Crystal record: Zr2Ta3Ir (P63/mmc)

The starting structure is a guess, made by putting other elements into another crystal's structure, and relaxing or resizing it with learned potentials.

Method
r2SCAN: meta-GGA DFT (our DFT code), gave the structure
HSE06: hybrid DFT (our DFT code), at the r2SCAN geometry
PBEsol: plane-wave DFT (our DFT code), relaxed for itself
MACE-MPA-0: machine-learned potential, relaxed for itself

Computing times, on virtual CPUs of a shared AMD EPYC server
Method | k-points | One run
r2SCAN (our DFT code) | 7×7×4 | 48 s on 1 CPU
r2SCAN (VASP) | 7×7×4 | not given
PBEsol (our DFT code) | 7×7×4 | 34 s on 1 CPU
TASK (VASP) | 7×7×4 | not given
r2SCAN+SOC (our DFT code) | 7×7×4 | 70 s on 2 CPUs
HSE06 (our DFT code) | 7×7×4 | 2.1 min on 8 CPUs
MACE-MPA-0 | n/a | under 1 s on 1 CPU
One run is the wall time to compute the 12-atom cell from scratch, at fixed geometry with those k-points, plus any analysis of its bands, orbitals and charges, which differs between methods.

HSE06 tends to make a metal's bands too wide and its moments too large, so a GGA is often nearer to measurement. The density of states is a broadened average over interpolated bands, and can be 20% or more from the value at the Fermi level itself.

Structure
The crystal is hexagonal (P63/mmc). Its primitive cell in POSCAR format:
Zr2Ta3Ir
1.0
5.5665 0 0
-2.7832 4.8207 0
0 0 8.6442
Zr Ta Ir
4 6 2
Direct
0.3333 0.6667 0.0587
0.6667 0.3333 0.9413
0.6667 0.3333 0.5587
0.3333 0.6667 0.4413
0.8315 0.6629 0.25
0.1685 0.3371 0.75
0.1685 0.8315 0.75
0.8315 0.1685 0.25
0.3371 0.1685 0.25
0.6629 0.8315 0.75
0 0 0
0 0 0.5

Properties
Property | Method and value
Formation energy (eV/atom) | r2SCAN gives −0.416, PBEsol gives −0.368, MACE-MPA-0 gives −0.303
Volume per atom (Å³) | r2SCAN gives 19.33, PBEsol gives 18.90, MACE-MPA-0 gives 19.39
Bulk modulus (GPa) | PBEsol gives 191, MACE-MPA-0 gives 161
Density of states within 0.4 eV of E_F (states/eV per atom) | r2SCAN gives 0.66, HSE06 gives 0.48, PBEsol gives 0.75
Shear modulus (GPa) | PBEsol gives 79, MACE-MPA-0 gives 60
Debye temperature from elasticity (K) | PBEsol gives 303, MACE-MPA-0 gives 265

It has no band gap in r2SCAN, and the states at the Fermi level are mainly Ta d and Zr d. It has none in HSE06 either.

Stability
At 0 K, PBEsol finds no imaginary vibration at the zone centre.